Relaxed structures from a DFT study of interstitial H near the interface of amorphous HfO2 on amorphous In3GaZn2O8

They can include metastable forms and reference structures, such as a clean host or a free molecule. Learned potentials proposed many of the starting structures, and made any amorphous part.

A periodic cell (Ga10HHf40In30O160Zn20, charge -1), relaxed in r2SCAN:
261
Lattice="11 0 0 0 11 0 0 0 26.6804" pbc="T T T"
O 4.302 5.776 0.339
In 1.714 9.275 0.267
O 5.049 0.017 0.49
Ga 0.847 4.087 0.726
O 3.466 8.286 0.725
In 9.492 1.995 0.938
H 8.5 3.516 0.887
O 10.534 5.417 0.923
Zn 5.013 1.858 1.096
O 0.41 7.804 1.109
O 6.953 5.393 1.44
Zn 6.915 7.433 1.456
O 7.398 9.684 1.471
O 8.867 7.346 1.611
In 9.59 9.427 1.774
O 0.485 2.652 1.892
O 0.662 10.233 1.892
In 1.777 1.001 2.015
O 1.942 5.052 1.989
In 4.833 9.527 1.954
In 3.637 6.531 2.131
Zn 7.197 0.433 2.31
Zn 5.878 4.121 2.344
In 8.854 5.121 2.311
O 9.2 0.457 2.431
O 3.506 2.164 2.411
Ga 0.698 6.447 2.376
O 6.359 2.272 2.557
O 5.358 7.64 2.775
O 3.081 10.43 2.915
O 9.16 3.197 3.172
Zn 3.019 3.821 3.29
O 2.069 7.346 3.292
O 4.601 5.024 3.448
O 5.749 10.715 3.542
O 10.489 5.897 3.646
In 1.498 9.258 3.694
Zn 4.2 0.866 3.813
O 10.233 9.135 3.887
Zn 7.627 2.445 4.05
In 10.998 3.489 4.102
O 0.695 1.316 4.25
O 7.887 5.623 4.264
In 9.917 0.207 4.46
In 5.783 6.563 4.648
In 9.22 7.376 4.604
O 1.893 3.959 4.826
O 7.271 8.107 4.854
O 7.966 0.679 4.969
In 6.622 9.944 5.322
O 3.482 1.36 5.481
O 3.83 6.926 5.664
O 7.078 3.113 5.79
O 9.855 3.796 5.801
O 1.827 9.313 5.755
Ga 8.113 4.68 5.907
In 1.523 1.175 6.222
In 2.625 5.29 6.247
O 4.725 9.725 6.324
O 6.295 5.527 6.381
O 10.629 0.077 6.492
O 9.88 7.908 6.522
Ga 3.339 8.481 6.511
Ga 4.243 0.428 6.887
Zn 5.499 3.607 6.904
Zn 0.26 9.193 6.929
In 7.625 1.41 7.009
O 7.437 10.34 7.222
O 5.55 1.569 7.43
O 3.816 4.232 7.53
O 1.036 5.565 7.511
O 8.728 5.331 7.575
In 10.594 4.025 7.752
O 2.72 0.319 7.891
O 0.85 2.268 7.935
Ga 9.126 7.082 7.943
O 9.073 2.323 8.131
Zn 6.399 6.06 8.192
O 2.864 8.108 8.264
In 10.332 0.597 8.562
O 6.316 4.076 8.841
O 7.527 7.594 8.775
O 0.484 9.765 8.825
Zn 1.478 6.767 8.983
In 7.011 9.699 9.119
Zn 2.14 1.944 9.348
O 10.402 7.041 9.289
Zn 5.395 1.312 9.428
In 2.63 9.811 9.5
In 4.307 4.476 9.576
O 4.938 10.38 9.619
O 7.263 1.172 9.714
O 9.055 10.038 9.741
In 8.015 3.368 9.76
O 10.06 4.25 9.837
O 5.281 6.438 9.836
O 3.978 2.453 9.898
Ga 10.508 8.814 10.245
O 2.651 5.672 10.251
O 10.44 1.21 10.527
O 2.311 0.458 10.734
O 1.338 8.048 10.689
Ga 9.805 5.928 10.79
In 7.018 7.081 11.006
In 3.776 7.218 11.103
O 1.655 2.972 11.201
O 8.011 5.271 11.174
O 6.632 9.107 11.189
In 8.537 0.567 11.252
O 9.166 7.675 11.346
In 10.607 3.039 11.61
O 3.527 9.162 11.642
Ga 5.133 10.14 11.582
O 8.49 2.696 11.769
Zn 0.77 0.393 11.85
In 3.555 1.932 11.936
O 4.061 4.088 12.091
In 2.033 4.805 12.114
O 10.815 9.702 12.077
O 5.426 0.903 12.242
O 10.876 5.261 12.189
O 5.4 6.777 12.547
In 1.366 8.367 12.776
Zn 8.056 4.225 12.903
In 9.148 8.809 13.113
O 8.081 10.709 13.05
O 10.818 1.512 13.157
O 2.585 6.603 13.196
Ga 4.991 5.115 13.261
O 2.605 0.995 13.565
O 5.219 9.865 13.684
O 6.402 4.105 13.797
O 10.731 7.525 13.88
O 1.23 3.935 13.962
Zn 5.884 8.058 13.989
O 7.735 7.703 14.067
Hf 6.365 0.438 14.22
Zn 3.389 10.375 14.334
O 9.211 4.6 14.407
Hf 10.986 5.609 14.385
Zn 9.783 0.717 14.68
Hf 1.186 2.038 14.692
O 2.25 8.781 14.676
O 4.315 5.303 14.996
O 5.198 1.942 15.091
Hf 3.144 7.001 15.345
O 8.081 0.458 15.398
O 0.485 10.943 15.374
Zn 8.293 6.717 15.568
O 10.437 2.426 15.659
O 4.904 7.985 15.671
Hf 5.815 3.909 15.771
O 1.497 5.923 15.837
O 2.469 2.385 16.222
O 5.862 10.776 16.177
O 10.006 5.965 16.254
O 3.122 10.73 16.283
O 7.481 2.822 16.368
Hf 9.264 3.867 16.424
O 6.936 5.472 16.374
Hf 1.374 9.739 16.66
Hf 4.345 1.213 16.85
O 7.647 7.96 17.034
Hf 5.819 8.95 17.201
Hf 7.793 0.935 17.321
O 4.65 3.424 17.345
O 2.517 7.84 17.281
O 10.811 8.303 17.364
O 0.156 4.125 17.579
O 9.483 10.696 17.646
Hf 0.663 6.433 17.667
Hf 2.041 3.331 17.908
O 9.257 2.102 18.205
O 8.629 4.663 18.199
O 5.95 1.29 18.311
Hf 7.079 6.035 18.343
Hf 9.049 8.818 18.324
O 5.315 7.402 18.424
O 4.499 9.916 18.518
O 7.233 10.039 18.517
O 1.303 10.674 18.458
O 3.372 1.884 18.671
O 2.203 5.197 18.714
O 0.909 2.141 19.098
Hf 10.502 0.573 19.203
O 5.975 4.836 19.337
Hf 5.245 3.013 19.445
Hf 10.06 3.69 19.415
Hf 3.604 8.156 19.364
O 10.686 5.88 19.489
O 8.352 7.202 19.475
O 1.49 7.718 19.72
O 10.018 9.489 19.983
Hf 5.912 10.708 20.039
Hf 2.512 0.678 20.089
O 6.851 2.469 20.478
Hf 1.533 5.779 20.644
O 4.533 1.05 20.72
O 9.829 1.941 20.65
O 8.72 4.511 20.711
O 3.63 6.598 20.662
O 2.725 9.707 20.717
O 5.097 9.048 20.904
O 0.638 0.183 20.986
O 0.49 3.992 21.011
O 4.276 3.7 21.129
Hf 9.301 6.353 21.135
Hf 0.708 9.075 21.183
O 7.35 10.663 21.379
O 2.296 1.924 21.702
O 0.113 6.981 21.863
Hf 7.519 3.48 21.991
Hf 0.291 2.127 22.07
O 8.014 7.599 22.071
Hf 4.404 5.494 22.223
O 6.418 5.182 22.394
O 2.264 5.636 22.535
Hf 4.146 2.153 22.646
Hf 3.915 9.12 22.587
Hf 8.226 9.505 22.642
O 1.973 8.557 22.802
O 10.242 9.388 22.78
O 4.155 0.026 23.091
O 8.882 5.388 23.054
O 6.201 2.31 23.18
O 9.003 2.562 23.17
O 4.831 7.355 23.266
O 4.066 4.054 23.633
O 0.613 0.678 23.706
O 0.503 3.267 23.752
Hf 7.258 6.573 23.81
Hf 1.357 6.876 23.833
O 8.631 10.897 24.198
O 7.291 8.636 24.251
Hf 9.779 4.187 24.473
Hf 7.545 1.654 24.602
O 3.245 1.845 24.558
Hf 10.518 10.266 24.693
O 3.749 9.183 24.836
O 6.115 0.164 24.865
O 10.92 5.929 24.889
O 5.766 5.789 25.033
O 2.811 6.309 25.037
Hf 4.112 0.108 25.243
O 7.969 3.549 25.202
O 0.593 8.522 25.229
Hf 1.179 1.911 25.258
O 8.393 6.269 25.509
Hf 3.902 4.325 25.618
Hf 4.495 7.38 25.611
O 10.658 3.182 26.099
Hf 7.275 9.902 26.06
O 10.806 0.618 26.17
O 9.283 9.157 26.21
O 2.212 3.501 26.298
Zn 6.89 4.681 26.321
Hf 10.02 7.115 26.367
O 2.36 0.313 26.478
O 7.902 0.936 26.534
O 5.318 3.208 26.46
O 6.039 8.305 26.562

A periodic cell (Ga10HHf40In30O160Zn20, charge -1), relaxed in r2SCAN:
261
Lattice="11 0 0 0 11 0 0 0 26.6804" pbc="T T T"
O 5.19 3.347 0.042
O 4.274 5.854 0.324
In 1.665 9.338 0.265
O 5.087 10.992 0.502
Ga 0.805 4.093 0.729
O 3.419 8.329 0.718
O 10.528 5.436 0.924
O 7.858 3.954 1.042
Zn 4.92 1.802 1.141
In 9.247 2.222 1.073
O 0.364 7.852 1.123
Zn 6.875 7.581 1.52
O 7.44 9.685 1.479
O 8.83 7.338 1.6
H 6.637 5.867 1.652
In 9.604 9.476 1.756
O 0.427 2.715 1.928
Zn 5.992 4.114 1.938
O 0.644 10.257 1.926
O 1.944 5.078 1.962
In 4.686 9.576 2.001
In 1.681 1.048 2.138
In 3.639 6.551 2.136
Zn 7.15 0.388 2.4
O 9.164 0.511 2.429
O 3.432 2.166 2.434
In 8.801 5.261 2.357
Ga 0.698 6.465 2.359
O 6.256 2.189 2.618
O 5.279 7.731 2.825
O 3.02 10.485 2.994
O 9.135 3.213 3.135
Zn 3.102 3.877 3.27
O 4.737 4.992 3.272
O 2.059 7.364 3.283
O 10.489 5.936 3.65
O 5.693 10.671 3.584
In 1.464 9.258 3.72
Zn 4.226 0.941 3.829
O 10.203 9.166 3.891
Zn 7.557 2.491 4.022
In 10.998 3.532 4.066
O 0.67 1.336 4.256
O 7.894 5.638 4.279
In 9.876 0.243 4.458
In 5.778 6.516 4.599
In 9.222 7.411 4.636
O 1.914 3.996 4.773
O 7.257 8.091 4.833
O 7.917 0.679 4.954
In 6.594 9.912 5.341
O 3.469 1.363 5.505
O 3.822 6.895 5.646
O 7.079 3.115 5.795
O 9.857 3.796 5.774
O 1.817 9.289 5.774
Ga 8.112 4.677 5.913
In 1.511 1.165 6.227
In 2.609 5.272 6.253
O 6.292 5.527 6.368
O 4.713 9.703 6.363
O 10.617 0.076 6.486
O 9.872 7.914 6.548
Ga 3.334 8.448 6.51
Ga 4.228 0.413 6.899
Zn 5.496 3.6 6.907
Zn 0.257 9.194 6.945
In 7.614 1.399 6.993
O 7.44 10.326 7.223
O 5.545 1.555 7.428
O 3.812 4.226 7.533
O 1.021 5.55 7.513
O 8.733 5.32 7.573
In 10.582 4.009 7.745
O 2.704 0.309 7.903
O 0.841 2.261 7.935
Ga 9.119 7.069 7.957
O 9.062 2.316 8.117
Zn 6.369 6.062 8.18
O 2.855 8.086 8.265
In 10.316 0.59 8.561
O 6.31 4.074 8.837
O 7.515 7.58 8.776
O 0.474 9.762 8.835
Zn 1.47 6.751 8.986
In 7.003 9.688 9.119
Zn 2.133 1.927 9.348
O 10.398 7.03 9.297
Zn 5.393 1.303 9.428
In 2.623 9.794 9.504
In 4.301 4.464 9.581
O 4.936 10.371 9.62
O 7.261 1.171 9.716
O 9.045 10.028 9.743
In 8.006 3.358 9.759
O 10.049 4.238 9.836
O 5.27 6.43 9.835
O 3.973 2.44 9.897
O 2.642 5.659 10.253
Ga 10.5 8.805 10.251
O 10.43 1.201 10.526
O 2.307 0.444 10.737
O 1.336 8.042 10.691
Ga 9.797 5.914 10.795
In 7.009 7.068 11.005
In 3.765 7.206 11.108
O 1.649 2.96 11.201
O 8.003 5.259 11.176
O 6.627 9.095 11.189
In 8.529 0.558 11.255
O 9.158 7.664 11.347
In 10.601 3.028 11.61
O 3.526 9.152 11.644
Ga 5.13 10.129 11.584
Zn 0.763 0.382 11.849
O 8.484 2.686 11.771
In 3.551 1.919 11.934
O 4.057 4.077 12.089
In 2.027 4.791 12.116
O 10.807 9.691 12.079
O 5.424 0.893 12.243
O 10.87 5.248 12.191
O 5.395 6.766 12.548
In 1.359 8.357 12.779
Zn 8.051 4.213 12.908
In 9.14 8.797 13.114
O 8.074 10.696 13.051
O 10.816 1.5 13.158
O 2.581 6.593 13.193
Ga 4.986 5.103 13.263
O 2.605 0.985 13.566
O 5.218 9.856 13.689
O 6.396 4.093 13.8
O 10.725 7.513 13.88
O 1.229 3.926 13.964
Zn 5.88 8.047 13.991
O 7.73 7.688 14.068
Hf 6.362 0.431 14.223
Zn 3.388 10.366 14.335
O 9.205 4.59 14.411
Hf 10.982 5.597 14.388
Zn 9.785 0.707 14.685
Hf 1.187 2.027 14.692
O 2.248 8.771 14.675
O 4.31 5.294 14.996
O 5.194 1.932 15.097
Hf 3.141 6.992 15.346
O 8.079 0.454 15.396
O 0.487 10.934 15.377
Zn 8.29 6.702 15.569
O 10.439 2.419 15.657
O 4.902 7.975 15.673
Hf 5.809 3.899 15.776
O 1.495 5.913 15.838
O 2.469 2.368 16.223
O 5.865 10.771 16.184
O 10.004 5.954 16.257
O 3.127 10.717 16.284
O 7.476 2.815 16.37
Hf 9.263 3.855 16.429
O 6.929 5.464 16.377
Hf 1.377 9.729 16.665
Hf 4.343 1.203 16.858
O 7.643 7.951 17.033
Hf 5.816 8.941 17.203
Hf 7.79 0.928 17.321
O 4.642 3.416 17.348
O 2.515 7.829 17.279
O 10.812 8.293 17.363
O 0.159 4.118 17.581
O 9.48 10.689 17.641
Hf 0.665 6.425 17.669
Hf 2.046 3.323 17.906
O 9.262 2.098 18.192
O 8.626 4.654 18.201
O 5.951 1.287 18.322
Hf 7.079 6.026 18.344
Hf 9.048 8.811 18.318
O 5.314 7.397 18.43
O 4.498 9.91 18.522
O 7.231 10.031 18.519
O 1.307 10.666 18.46
O 3.373 1.878 18.679
O 2.208 5.186 18.722
O 0.915 2.137 19.097
Hf 10.507 0.566 19.194
O 5.96 4.838 19.334
Hf 10.061 3.679 19.417
Hf 3.61 8.148 19.376
Hf 5.243 3.013 19.457
O 10.691 5.868 19.492
O 8.359 7.193 19.469
O 1.496 7.707 19.72
O 10.022 9.481 19.973
Hf 5.905 10.704 20.037
Hf 2.509 0.685 20.105
O 6.857 2.496 20.48
O 9.833 1.927 20.631
Hf 1.535 5.763 20.648
O 4.534 1.051 20.729
O 8.719 4.507 20.71
O 3.629 6.596 20.684
O 2.726 9.707 20.724
O 5.097 9.043 20.908
O 0.634 0.179 20.986
O 0.476 3.982 21.03
Hf 9.308 6.345 21.131
O 4.274 3.699 21.151
Hf 0.711 9.068 21.173
O 7.349 10.671 21.372
O 2.29 1.919 21.722
O 0.121 6.962 21.866
Hf 7.522 3.49 22.006
Hf 0.264 2.113 22.088
O 8.004 7.594 22.052
Hf 4.393 5.482 22.247
O 6.411 5.186 22.401
O 2.259 5.602 22.542
Hf 3.912 9.116 22.591
Hf 8.226 9.498 22.62
Hf 4.142 2.147 22.666
O 10.24 9.363 22.746
O 1.971 8.539 22.801
O 4.162 0.022 23.099
O 9.065 2.536 23.109
O 8.885 5.392 23.053
O 6.208 2.278 23.153
O 4.844 7.354 23.276
O 0.606 0.665 23.696
O 4.096 4.043 23.682
O 0.505 3.239 23.802
Hf 7.247 6.591 23.786
Hf 1.345 6.857 23.829
O 7.287 8.65 24.236
O 8.644 10.876 24.184
Hf 9.792 4.159 24.453
Hf 7.581 1.63 24.552
O 3.243 1.832 24.582
Hf 10.524 10.219 24.67
O 3.729 9.187 24.823
O 6.125 0.188 24.884
O 10.915 5.899 24.897
O 7.923 3.554 25.034
O 2.817 6.296 25.018
O 5.778 5.81 25.06
O 0.581 8.473 25.225
Hf 4.116 0.099 25.254
Hf 1.163 1.844 25.296
O 8.374 6.288 25.507
Hf 4.494 7.41 25.618
Hf 3.839 4.367 25.654
Hf 7.278 9.922 26.07
O 10.914 0.467 26.157
O 10.504 3.099 26.161
Zn 6.995 4.787 26.22
O 9.269 9.143 26.199
O 2.122 3.523 26.26
Hf 10.016 7.114 26.361
O 2.417 0.331 26.515
O 7.943 1.016 26.512
O 6.034 8.348 26.545

A periodic cell (Ga10HHf40In30O160Zn20, net moment 1 μB), relaxed in r2SCAN:
261
Lattice="11 0 0 0 11 0 0 0 26.6804" pbc="T T T"
O 4.335 5.759 0.33
In 1.718 9.259 0.26
O 5.06 0.025 0.504
Ga 0.827 4.083 0.74
O 3.473 8.277 0.719
In 9.64 1.8 0.893
O 10.494 5.391 0.922
Zn 5.035 1.88 1.085
O 0.405 7.786 1.116
H 8.259 3.207 1.158
O 7.003 5.331 1.426
Zn 6.901 7.415 1.425
O 7.412 9.67 1.466
O 8.85 7.355 1.582
In 9.6 9.399 1.79
O 0.53 2.614 1.902
O 0.681 10.225 1.891
In 1.855 0.972 1.983
O 1.93 5.053 1.984
In 4.851 9.524 1.951
In 3.651 6.524 2.11
Zn 7.208 0.432 2.272
O 3.545 2.172 2.418
Zn 5.9 4.136 2.41
In 8.877 5.284 2.369
Ga 0.726 6.462 2.403
O 9.217 0.431 2.464
O 6.407 2.289 2.513
O 5.379 7.628 2.758
O 9.13 3.249 2.946
O 3.108 10.425 2.923
Zn 3.027 3.818 3.297
O 2.107 7.356 3.288
O 4.6 5.035 3.457
O 5.77 10.73 3.53
O 10.505 5.957 3.676
In 1.518 9.262 3.7
Zn 4.219 0.865 3.829
O 10.249 9.118 3.889
Zn 7.68 2.447 4.008
In 0.003 3.42 4.032
O 0.683 1.302 4.262
O 7.886 5.656 4.266
In 9.929 0.163 4.505
In 5.77 6.597 4.664
In 9.23 7.406 4.681
O 1.869 3.969 4.8
O 7.272 8.128 4.862
O 7.987 0.707 4.958
In 6.624 9.97 5.321
O 3.483 1.365 5.483
O 7.051 3.12 5.726
O 9.807 3.712 5.692
O 3.83 6.935 5.666
O 1.835 9.32 5.754
Ga 8.088 4.678 5.883
In 1.527 1.173 6.232
In 2.611 5.292 6.231
O 4.729 9.734 6.319
O 6.303 5.538 6.376
O 10.644 0.062 6.513
Ga 3.344 8.49 6.518
O 9.888 7.953 6.565
Ga 4.245 0.435 6.897
Zn 5.49 3.614 6.891
In 7.618 1.438 6.993
Zn 0.306 9.193 6.975
O 7.444 10.364 7.211
O 5.551 1.588 7.42
O 3.814 4.255 7.516
O 8.793 5.333 7.493
O 1.011 5.561 7.477
In 10.58 4.007 7.695
O 2.72 0.316 7.893
O 0.849 2.276 7.925
Ga 9.134 7.075 7.955
O 9.076 2.343 8.1
Zn 6.356 6.082 8.186
O 2.841 8.112 8.256
In 10.316 0.597 8.565
O 6.323 4.096 8.816
O 7.526 7.579 8.762
O 0.491 9.778 8.855
Zn 1.469 6.749 8.975
In 7.017 9.693 9.104
O 10.411 7.04 9.293
Zn 5.404 1.321 9.429
Zn 2.129 1.953 9.354
In 2.634 9.812 9.515
In 4.305 4.478 9.572
O 4.957 10.388 9.599
O 7.276 1.204 9.698
O 9.05 10.042 9.732
In 8.012 3.377 9.757
O 10.049 4.257 9.812
O 5.267 6.447 9.834
O 3.979 2.456 9.889
O 2.641 5.666 10.239
Ga 10.509 8.815 10.256
O 10.431 1.214 10.523
O 2.311 0.467 10.735
O 1.342 8.041 10.701
Ga 9.802 5.925 10.787
In 7.008 7.08 11.009
In 3.755 7.214 11.11
In 8.526 0.575 11.249
O 1.651 2.975 11.194
O 8.005 5.273 11.169
O 6.641 9.11 11.177
O 9.164 7.676 11.339
In 10.602 3.045 11.597
O 3.538 9.172 11.616
Ga 5.143 10.142 11.571
Zn 0.766 0.398 11.848
O 8.488 2.702 11.767
In 3.558 1.933 11.932
O 4.058 4.092 12.084
In 2.028 4.804 12.111
O 10.808 9.706 12.076
O 5.433 0.906 12.23
O 10.87 5.257 12.185
O 5.393 6.781 12.544
In 1.351 8.366 12.785
Zn 8.053 4.227 12.903
O 8.075 10.713 13.046
In 9.136 8.811 13.107
O 10.816 1.519 13.154
O 2.586 6.606 13.19
Ga 4.986 5.117 13.259
O 2.607 1.002 13.566
O 5.214 9.869 13.678
O 6.399 4.108 13.795
O 10.719 7.524 13.88
O 1.229 3.941 13.962
Zn 5.876 8.061 13.988
O 7.727 7.706 14.065
Hf 6.364 0.438 14.217
Zn 3.385 10.379 14.332
O 9.203 4.607 14.41
Hf 10.98 5.608 14.383
Zn 9.779 0.725 14.676
Hf 1.183 2.043 14.688
O 2.245 8.783 14.679
O 4.314 5.306 14.996
O 5.199 1.944 15.089
Hf 3.144 7.001 15.346
O 8.08 0.453 15.398
O 0.482 10.95 15.375
Zn 8.29 6.721 15.564
O 10.432 2.433 15.662
O 4.902 7.988 15.672
Hf 5.816 3.91 15.768
O 1.493 5.928 15.836
O 2.465 2.387 16.223
O 5.859 10.777 16.177
O 10.003 5.967 16.258
O 3.119 10.731 16.286
O 7.481 2.82 16.373
Hf 9.257 3.873 16.425
O 6.943 5.468 16.377
Hf 1.368 9.746 16.659
Hf 4.342 1.217 16.843
O 7.647 7.96 17.039
Hf 5.819 8.951 17.2
Hf 7.792 0.934 17.32
O 4.652 3.425 17.344
O 2.518 7.84 17.29
O 10.81 8.304 17.368
O 0.148 4.124 17.585
Hf 0.656 6.433 17.661
O 9.486 10.696 17.652
Hf 2.031 3.329 17.907
O 9.249 2.095 18.231
O 8.628 4.66 18.209
O 5.944 1.289 18.309
Hf 7.078 6.033 18.344
Hf 9.048 8.82 18.324
O 5.314 7.4 18.425
O 4.497 9.915 18.524
O 7.232 10.042 18.52
O 1.298 10.678 18.465
O 3.366 1.889 18.671
O 2.198 5.195 18.717
O 0.901 2.145 19.112
Hf 10.493 0.573 19.216
O 5.983 4.83 19.347
Hf 5.239 3.011 19.434
Hf 10.057 3.688 19.42
Hf 3.601 8.155 19.351
O 10.685 5.879 19.497
O 8.354 7.2 19.479
O 1.485 7.721 19.727
O 10.014 9.491 19.991
Hf 5.912 10.716 20.036
Hf 2.508 0.676 20.082
O 6.836 2.446 20.485
Hf 1.533 5.782 20.638
O 4.524 1.05 20.722
O 9.827 1.946 20.684
O 8.723 4.509 20.724
O 3.627 6.599 20.658
O 2.726 9.707 20.721
O 5.103 9.056 20.913
O 0.641 0.187 20.995
O 0.491 3.996 21.027
O 4.281 3.699 21.129
Hf 9.303 6.354 21.13
Hf 0.71 9.076 21.179
O 7.348 10.677 21.383
O 2.3 1.929 21.706
O 0.11 6.98 21.875
Hf 7.5 3.481 21.977
Hf 0.311 2.143 22.067
O 8.024 7.608 22.075
Hf 4.403 5.498 22.209
O 6.417 5.195 22.382
O 2.266 5.635 22.533
Hf 4.149 2.155 22.64
Hf 3.914 9.133 22.579
Hf 8.218 9.519 22.642
O 1.97 8.561 22.81
O 10.235 9.39 22.783
O 4.178 0.036 23.103
O 8.872 5.379 23.072
O 6.196 2.343 23.222
O 8.934 2.597 23.231
O 4.814 7.366 23.271
O 4.05 4.057 23.623
O 0.615 0.672 23.712
O 0.462 3.256 23.79
Hf 7.262 6.583 23.796
Hf 1.356 6.869 23.82
O 8.632 10.909 24.218
O 7.287 8.644 24.251
Hf 9.744 4.2 24.51
Hf 7.538 1.681 24.63
O 3.227 1.846 24.557
Hf 10.522 10.243 24.67
O 3.747 9.198 24.847
O 6.132 0.175 24.893
O 10.935 5.909 24.903
O 5.763 5.793 25.005
O 2.808 6.304 25.045
Hf 4.127 0.117 25.25
O 0.593 8.504 25.231
Hf 1.19 1.903 25.25
O 8.023 3.514 25.392
O 8.401 6.266 25.495
Hf 3.87 4.323 25.598
Hf 4.491 7.384 25.588
Hf 7.289 9.888 26.056
O 10.849 0.571 26.181
O 10.618 3.135 26.159
O 9.296 9.151 26.207
O 2.179 3.511 26.29
Zn 6.8 4.691 26.299
O 5.299 3.179 26.39
Hf 10.028 7.109 26.353
O 2.382 0.316 26.499
O 7.932 0.928 26.578
O 6.042 8.298 26.551
